Relaxed structures from a DFT study of the (42-63) twin boundary in WC-type TaN

They can include metastable forms and reference structures, such as a clean host or a free molecule. Learned potentials proposed many of the starting structures, and made any amorphous part.

One form of the boundary (58 N and 58 Ta atoms), relaxed in r2SCAN:
116
Lattice="6.4738 0 0 0.666 7.7407 0 0 0 25.986" pbc="T T T"
Ta 2.983 1.316 0.052
N 1.704 3.1 0.399
Ta 6.885 6.551 0.471
N 4.929 0.592 0.838
Ta 3.657 4.042 0.91
Ta 0.402 1.527 1.328
N 2.375 5.831 1.263
N 5.603 3.318 1.701
Ta 4.327 6.77 1.785
N 2.353 0.819 2.12
Ta 1.091 4.275 2.179
N 6.271 6.055 2.554
Ta 4.304 1.743 2.677
N 3.034 3.535 2.968
Ta 1.749 6.989 3.054
N 6.305 0.996 3.323
Ta 5.023 4.493 3.488
N 3.741 6.272 3.842
Ta 1.639 1.981 3.912
N 0.58 3.81 4.206
Ta 5.714 7.304 4.455
N 3.468 1.068 4.574
Ta 2.474 4.71 4.75
N 1.234 6.395 5.069
N 4.469 4.386 5.523
Ta 2.959 7.445 5.71
Ta 4.355 2.358 5.812
Ta 6.331 4.932 5.969
N 5.625 0.832 6.152
N 2.355 3.159 6.459
Ta 0.416 2.269 7.033
Ta 3.604 4.788 7.417
N 1.602 0.514 7.46
Ta 6.711 7.349 7.801
N 4.928 2.978 7.876
Ta 2.944 2.038 8.299
N 1.632 5.562 8.281
N 4.259 0.31 8.765
Ta 6.159 4.567 8.762
N 0.997 2.786 9.095
Ta 2.92 7.094 9.119
N 4.202 5.305 9.496
Ta 5.499 1.839 9.617
N 0.31 0.056 9.948
Ta 2.252 4.372 10.009
N 3.544 2.574 10.387
Ta 5.492 6.866 10.454
N 6.789 5.09 10.837
Ta 1.597 1.622 10.881
N 3.539 7.585 11.242
Ta 4.818 4.14 11.322
N 6.115 2.357 11.68
Ta 1.592 6.647 11.743
N 2.873 4.863 12.103
Ta 4.154 1.41 12.186
N 6.109 7.371 12.534
Ta 0.923 3.919 12.603
N 2.205 2.136 12.969
Ta 4.157 6.424 13.045
N 5.436 4.641 13.392
Ta 0.255 1.19 13.464
N 2.211 7.149 13.831
Ta 3.483 3.699 13.903
N 4.765 1.91 14.256
Ta 6.737 6.214 14.321
N 1.537 4.423 14.694
Ta 2.813 0.97 14.778
N 4.786 6.922 15.113
Ta 6.049 3.465 15.172
N 0.869 1.685 15.547
Ta 2.836 5.998 15.67
Ta 5.391 0.751 16.047
N 4.106 4.206 15.961
N 0.835 6.745 16.316
Ta 2.117 3.248 16.481
N 3.399 1.468 16.835
Ta 5.501 5.76 16.905
N 6.56 3.93 17.199
Ta 1.426 0.436 17.448
N 3.672 6.673 17.567
Ta 4.666 3.031 17.743
N 5.906 1.345 18.062
N 2.67 3.355 18.516
Ta 4.181 0.296 18.703
Ta 2.785 5.382 18.805
Ta 0.809 2.809 18.962
N 1.514 6.908 19.145
N 4.784 4.582 19.452
Ta 6.724 5.471 20.026
Ta 3.536 2.952 20.41
N 5.537 7.227 20.453
Ta 0.428 0.392 20.794
N 2.212 4.762 20.869
N 5.508 2.178 21.274
Ta 4.195 5.703 21.292
Ta 0.98 3.174 21.755
N 2.88 7.431 21.758
Ta 4.219 0.646 22.112
N 6.143 4.955 22.088
N 2.937 2.436 22.489
Ta 1.641 5.902 22.61
N 6.829 7.685 22.941
Ta 4.888 3.369 23.002
Ta 1.648 0.874 23.447
N 3.596 5.167 23.38
N 0.351 2.65 23.83
Ta 5.543 6.118 23.874
N 3.601 0.156 24.235
Ta 2.322 3.601 24.315
Ta 5.548 1.094 24.736
N 1.025 5.384 24.673
N 4.267 2.878 25.096
Ta 2.986 6.331 25.179
N 1.03 0.369 25.527
Ta 6.217 3.822 25.596
N 4.935 5.605 25.962

One form of the boundary (56 N and 56 Ta atoms), relaxed in r2SCAN:
112
Lattice="6.4738 0 0 0.666 7.7407 0 0 0 25.4669" pbc="T T T"
N 6.202 0.504 0.151
Ta 4.907 3.961 0.23
N 3.612 5.744 0.601
Ta 1.682 1.45 0.669
N 0.407 3.243 1.021
Ta 5.561 6.677 1.087
N 3.617 0.723 1.461
Ta 2.353 4.185 1.554
Ta 5.595 1.687 1.92
N 1.044 5.964 1.881
N 4.292 3.463 2.308
Ta 2.987 6.882 2.439
N 1.077 0.934 2.733
Ta 6.241 4.408 2.811
N 4.962 6.132 3.093
Ta 3.03 1.914 3.24
N 1.79 3.702 3.626
Ta 6.79 7.144 3.683
N 5.079 1.252 3.865
Ta 3.774 4.742 4.263
N 2.176 6.239 4.36
Ta 0.481 2.158 4.506
N 5.698 3.813 4.841
N 2.383 1.632 5.27
Ta 0.873 4.963 5.482
Ta 4.399 2.063 5.679
Ta 3.01 7.415 5.735
N 4.284 5.841 6.056
Ta 5.577 7.32 6.934
N 3.537 3.177 7.071
Ta 1.576 2.168 7.274
N 6.816 5.576 7.358
N 2.979 0.329 7.796
Ta 4.811 4.657 7.786
Ta 1.694 7.108 8.246
N 6.219 2.931 8.25
Ta 4.235 1.934 8.658
N 3.001 5.407 8.716
N 5.543 0.148 8.991
Ta 0.996 4.448 9.073
N 2.266 2.663 9.44
Ta 4.238 6.95 9.539
Ta 0.336 1.723 9.93
N 5.518 5.162 9.875
N 2.287 7.677 10.324
Ta 3.564 4.225 10.394
N 4.859 2.435 10.752
Ta 6.806 6.726 10.808
Ta 2.901 1.496 11.247
N 1.609 4.945 11.178
N 4.857 7.458 11.611
Ta 6.133 4 11.678
N 0.945 2.221 12.032
Ta 2.899 6.512 12.109
Ta 5.473 1.276 12.542
N 4.186 4.726 12.474
N 0.938 7.237 12.884
Ta 2.233 3.78 12.964
N 3.527 1.996 13.334
Ta 5.458 6.291 13.402
Ta 1.579 1.064 13.821
N 6.733 4.497 13.755
N 3.523 7.018 14.194
Ta 4.787 3.555 14.288
N 6.096 1.777 14.615
Ta 1.545 6.054 14.653
N 2.848 4.278 15.042
Ta 4.153 0.859 15.172
Ta 0.899 3.333 15.544
N 6.063 6.806 15.467
N 2.178 1.609 15.826
Ta 4.11 5.826 15.973
Ta 0.35 0.596 16.417
N 5.35 4.039 16.36
N 2.061 6.489 16.599
Ta 3.366 2.998 16.997
N 4.964 1.502 17.094
Ta 6.658 5.582 17.239
N 1.442 3.927 17.574
N 4.757 6.108 18.004
Ta 6.267 2.778 18.215
Ta 2.74 5.678 18.413
Ta 4.13 0.325 18.469
N 2.856 1.9 18.789
Ta 1.563 0.421 19.667
N 3.603 4.563 19.804
Ta 5.564 5.573 20.007
N 0.324 2.164 20.091
Ta 2.329 3.084 20.519
N 4.16 7.412 20.529
Ta 5.446 0.633 20.979
N 0.921 4.81 20.983
N 4.139 2.334 21.45
Ta 2.905 5.807 21.392
N 1.597 7.593 21.725
Ta 6.144 3.293 21.806
N 4.873 5.078 22.174
Ta 2.902 0.79 22.273
N 1.622 2.579 22.609
Ta 6.804 6.017 22.663
N 4.852 0.063 23.057
Ta 3.576 3.516 23.128
Ta 0.334 1.015 23.542
N 2.281 5.306 23.485
N 5.531 2.796 23.912
Ta 4.239 6.244 23.98
N 2.283 0.283 24.344
Ta 1.007 3.741 24.412
Ta 4.241 1.228 24.843
N 6.195 5.52 24.765
N 2.954 3.014 25.207
Ta 1.666 6.465 25.276

One form of the boundary (56 N and 56 Ta atoms), relaxed in r2SCAN:
112
Lattice="6.4738 0 0 0.666 7.7407 0 0 0 25.0776" pbc="T T T"
N 3.288 1.764 0.168
Ta 2.008 5.211 0.238
N 0.732 7.003 0.595
Ta 5.237 2.698 0.659
N 3.955 4.486 1.031
Ta 2.02 0.203 1.125
N 0.712 1.989 1.453
Ta 5.923 5.455 1.513
N 4.631 7.251 1.913
Ta 2.661 2.917 1.998
N 1.389 4.709 2.271
Ta 5.912 0.43 2.403
N 4.662 2.168 2.64
Ta 3.375 5.64 2.826
Ta 6.478 3.162 3.231
N 2.09 7.404 3.152
N 5.435 4.982 3.535
Ta 3.368 0.783 3.781
N 1.847 2.276 3.937
Ta 0.827 5.875 4.061
N 6.034 7.577 4.456
Ta 0.738 0.825 5.103
Ta 2.724 3.723 5.065
Ta 4.605 6.176 5.288
N 4.089 2.23 5.406
N 3.307 7.673 5.686
N 0.792 4.502 5.845
Ta 5.247 3.595 6.369
Ta 1.966 6.127 6.728
N 6.485 1.821 6.75
Ta 4.438 0.934 7.075
N 3.293 4.372 7.127
Ta 1.343 3.374 7.603
N 6.527 6.892 7.609
N 2.664 1.647 8.07
Ta 4.581 5.879 8.09
Ta 0.643 0.686 8.446
N 5.875 4.117 8.419
N 2.616 6.652 8.797
Ta 3.895 3.17 8.918
N 5.178 1.393 9.255
Ta 0.663 5.704 9.33
N 1.947 3.911 9.693
Ta 3.234 0.462 9.754
Ta 6.473 2.96 10.194
N 5.196 6.422 10.153
N 1.277 1.18 10.546
Ta 3.229 5.473 10.626
N 4.519 3.692 10.989
Ta 5.799 0.242 11.06
N 1.278 6.199 11.41
Ta 2.564 2.743 11.487
N 3.849 0.963 11.853
Ta 5.801 5.254 11.923
Ta 1.897 0.016 12.345
N 0.608 3.465 12.266
N 3.852 5.977 12.707
Ta 5.132 2.529 12.777
N 6.408 0.738 13.134
Ta 1.903 5.042 13.198
N 3.184 3.255 13.57
Ta 5.12 7.537 13.663
N 6.428 5.752 13.992
Ta 1.217 2.286 14.052
N 2.508 0.489 14.452
Ta 4.479 4.823 14.537
N 5.751 3.031 14.81
Ta 1.228 7.311 14.942
N 2.478 5.573 15.179
Ta 3.765 2.1 15.365
N 5.05 0.336 15.691
Ta 0.662 4.578 15.77
N 1.705 2.759 16.074
Ta 3.771 6.958 16.32
N 5.293 5.465 16.476
Ta 6.313 1.866 16.599
N 1.106 0.164 16.995
Ta 4.416 4.017 17.604
Ta 6.402 6.916 17.641
Ta 2.534 1.564 17.827
N 3.051 5.511 17.945
N 3.833 0.068 18.225
N 6.348 3.239 18.383
Ta 1.893 4.145 18.908
Ta 5.174 1.613 19.267
N 0.655 5.92 19.289
Ta 2.701 6.807 19.613
N 3.847 3.369 19.666
N 0.612 0.849 20.148
Ta 5.797 4.367 20.142
Ta 2.559 1.862 20.629
N 4.476 6.094 20.609
N 1.264 3.623 20.958
Ta 6.497 7.055 20.985
N 4.524 1.089 21.336
Ta 3.245 4.571 21.457
N 1.962 6.347 21.794
Ta 6.477 2.036 21.869
N 5.192 3.83 22.232
Ta 3.906 7.279 22.293
N 1.944 1.319 22.692
Ta 0.667 4.78 22.732
N 5.863 6.561 23.085
Ta 3.911 2.268 23.165
N 2.621 4.048 23.528
Ta 1.341 7.499 23.598
N 5.862 1.542 23.949
Ta 4.576 4.998 24.026
N 3.291 6.778 24.392
Ta 1.338 2.486 24.461
N 6.532 4.276 24.804
Ta 5.243 7.725 24.884

The cleaved cell (58 N and 58 Ta atoms, net moment 1 μB), relaxed in r2SCAN:
116
Lattice="6.4738 0 0 0.666 7.7407 0 0 0 38.986" pbc="T T F"
Ta 3.504 4.687 6.764
N 4.77 3.106 7.133
Ta 6.721 7.132 7.148
N 1.668 5.532 7.446
Ta 2.899 2.101 7.53
N 4.259 0.294 7.883
Ta 6.169 4.509 7.908
N 1.031 2.786 8.316
Ta 2.928 7.098 8.305
Ta 5.501 1.843 8.706
N 4.214 5.262 8.691
N 0.295 0.027 9.08
Ta 2.239 4.354 9.231
N 3.524 2.541 9.545
Ta 5.476 6.847 9.633
N 6.758 5.057 9.993
Ta 1.569 1.611 10.055
N 3.526 7.567 10.414
Ta 4.813 4.114 10.491
N 6.094 2.331 10.832
Ta 1.574 6.629 10.921
Ta 4.144 1.39 11.344
N 2.86 4.844 11.288
N 6.093 7.347 11.697
Ta 0.905 3.895 11.783
N 2.194 2.114 12.134
Ta 4.144 6.402 12.216
Ta 0.24 1.167 12.632
N 5.422 4.619 12.562
N 2.197 7.127 12.999
Ta 3.471 3.675 13.075
N 4.75 1.886 13.419
Ta 6.725 6.19 13.493
Ta 2.8 0.947 13.946
N 1.525 4.399 13.864
Ta 6.036 3.439 14.343
N 4.774 6.898 14.279
N 0.857 1.66 14.712
Ta 2.824 5.973 14.842
N 4.093 4.179 15.128
Ta 5.379 0.726 15.215
N 0.822 6.719 15.484
Ta 2.105 3.222 15.652
N 3.387 1.443 16
Ta 5.49 5.734 16.076
N 6.549 3.903 16.365
Ta 1.415 0.411 16.619
N 3.663 6.648 16.734
Ta 4.656 3.004 16.91
N 5.895 1.319 17.227
N 2.661 3.33 17.685
Ta 4.172 0.27 17.871
Ta 2.777 5.357 17.973
Ta 0.798 2.783 18.133
N 1.509 6.885 18.31
N 4.779 4.56 18.62
Ta 6.718 5.451 19.193
Ta 3.532 2.932 19.578
N 5.534 7.206 19.62
Ta 0.426 0.372 19.96
N 2.21 4.743 20.037
N 5.507 2.16 20.439
Ta 4.193 5.683 20.46
Ta 0.979 3.155 20.924
N 2.878 7.411 20.924
Ta 4.218 0.627 21.279
N 6.14 4.935 21.256
N 2.936 2.416 21.657
Ta 1.638 5.882 21.777
N 6.827 7.665 22.107
Ta 4.887 3.35 22.17
N 3.594 5.146 22.547
Ta 1.646 0.854 22.613
N 0.349 2.632 22.999
Ta 5.541 6.099 23.041
N 3.6 0.137 23.397
Ta 2.32 3.581 23.485
N 1.022 5.363 23.841
Ta 5.549 1.076 23.903
N 4.265 2.861 24.265
Ta 2.982 6.311 24.342
N 1.029 0.349 24.692
Ta 6.215 3.804 24.77
N 4.93 5.583 25.124
Ta 2.984 1.297 25.201
N 1.702 3.081 25.561
Ta 6.883 6.529 25.622
N 4.933 0.579 25.981
Ta 3.646 4.023 26.074
N 2.364 5.803 26.415
Ta 0.414 1.513 26.482
N 5.597 3.303 26.86
Ta 4.318 6.747 26.918
N 2.371 0.79 27.259
Ta 1.073 4.26 27.368
N 6.258 6.034 27.695
Ta 4.338 1.735 27.801
N 3.02 3.523 28.182
Ta 1.765 6.973 28.199
N 6.321 0.983 28.477
Ta 4.97 4.463 28.653
N 3.719 6.255 28.994
Ta 1.683 1.973 29.064
N 0.476 3.855 29.401
Ta 5.699 7.209 29.46
N 3.686 1.076 29.702
Ta 2.398 4.687 30.037
N 1.181 6.463 30.225
Ta 3.071 7.499 30.746
N 4.382 4.181 30.78
Ta 6.216 5.005 31.073
Ta 4.208 2.212 31.247
Ta 1.172 2.317 31.855
N 1.428 4.25 31.899
N 5.827 1.701 32.007
N 2.718 1.195 32.222

The cleaved cell (58 N and 58 Ta atoms, net moment 1.2 μB), relaxed in r2SCAN:
116
Lattice="6.4738 0 0 0.666 7.7407 0 0 0 38.986" pbc="T T F"
N 4.123 5.875 6.822
Ta 4.253 2.422 7.035
Ta 5.76 4.91 7.051
N 5.508 0.838 7.423
N 2.411 3.129 7.726
Ta 4.265 7.567 7.797
Ta 0.382 2.276 8.163
N 1.725 0.476 8.59
Ta 3.5 4.722 8.58
N 4.847 2.97 9.028
Ta 6.898 7.304 8.977
Ta 2.921 2.049 9.521
N 1.653 5.559 9.474
N 4.257 0.252 9.835
Ta 6.139 4.566 9.841
N 0.962 2.791 10.247
Ta 2.931 7.059 10.345
N 4.21 5.264 10.658
Ta 5.5 1.824 10.76
N 0.315 0.048 11.123
Ta 2.239 4.356 11.189
N 3.55 2.555 11.571
Ta 5.51 6.837 11.601
N 6.781 5.077 11.995
Ta 1.588 1.612 12.06
N 3.554 7.567 12.418
Ta 4.827 4.124 12.471
N 6.111 2.344 12.844
Ta 1.593 6.629 12.918
Ta 4.161 1.39 13.344
N 2.88 4.846 13.274
N 6.111 7.355 13.699
Ta 0.925 3.905 13.769
N 2.211 2.119 14.138
Ta 4.164 6.406 14.206
Ta 0.258 1.173 14.63
N 5.439 4.625 14.555
N 2.217 7.132 15
Ta 3.488 3.683 15.066
N 4.768 1.893 15.42
Ta 6.741 6.197 15.487
Ta 2.817 0.955 15.942
N 1.541 4.407 15.861
Ta 6.052 3.45 16.336
N 4.79 6.906 16.279
N 0.873 1.669 16.713
Ta 2.841 5.983 16.834
N 4.11 4.191 17.127
Ta 5.394 0.736 17.212
N 0.838 6.729 17.482
Ta 2.121 3.232 17.644
N 3.403 1.453 18.001
Ta 5.505 5.745 18.07
N 6.563 3.914 18.364
Ta 1.429 0.421 18.612
N 3.676 6.657 18.733
Ta 4.669 3.014 18.908
N 5.909 1.33 19.227
N 2.674 3.339 19.681
Ta 4.182 0.281 19.869
Ta 2.788 5.368 19.971
Ta 0.813 2.793 20.126
N 1.516 6.892 20.31
N 4.788 4.565 20.618
Ta 6.726 5.455 21.19
Ta 3.539 2.936 21.576
N 5.542 7.211 21.618
Ta 0.431 0.376 21.957
N 2.215 4.746 22.036
N 5.509 2.165 22.442
Ta 4.197 5.686 22.455
Ta 0.982 3.159 22.92
N 2.881 7.415 22.923
Ta 4.221 0.631 23.275
N 6.144 4.939 23.254
N 2.938 2.42 23.656
Ta 1.642 5.886 23.773
N 6.831 7.669 24.107
Ta 4.891 3.353 24.168
N 3.598 5.151 24.548
Ta 1.649 0.858 24.61
N 0.353 2.635 24.999
Ta 5.545 6.101 25.039
N 3.602 0.138 25.399
Ta 2.324 3.585 25.48
N 1.026 5.365 25.84
Ta 5.551 1.077 25.902
N 4.269 2.862 26.265
Ta 2.984 6.312 26.344
N 1.031 0.352 26.693
Ta 6.22 3.807 26.767
N 4.935 5.585 27.128
Ta 2.984 1.301 27.189
N 1.709 3.088 27.556
Ta 6.88 6.529 27.62
N 4.931 0.575 27.976
Ta 3.661 4.021 28.072
N 2.365 5.811 28.412
Ta 0.413 1.52 28.485
N 5.613 3.307 28.871
Ta 4.326 6.735 28.93
N 2.36 0.808 29.262
Ta 1.099 4.247 29.354
N 6.247 6.028 29.696
Ta 4.313 1.741 29.794
N 3.056 3.503 30.132
Ta 1.722 7.013 30.188
N 6.3 0.989 30.494
Ta 5.003 4.432 30.71
Ta 1.769 1.955 31.045
N 3.79 6.139 30.994
N 0.611 3.753 31.407
Ta 5.534 7.353 31.454
N 3.627 1.161 31.71
Ta 2.09 5.015 31.927
N 0.983 6.536 32.164
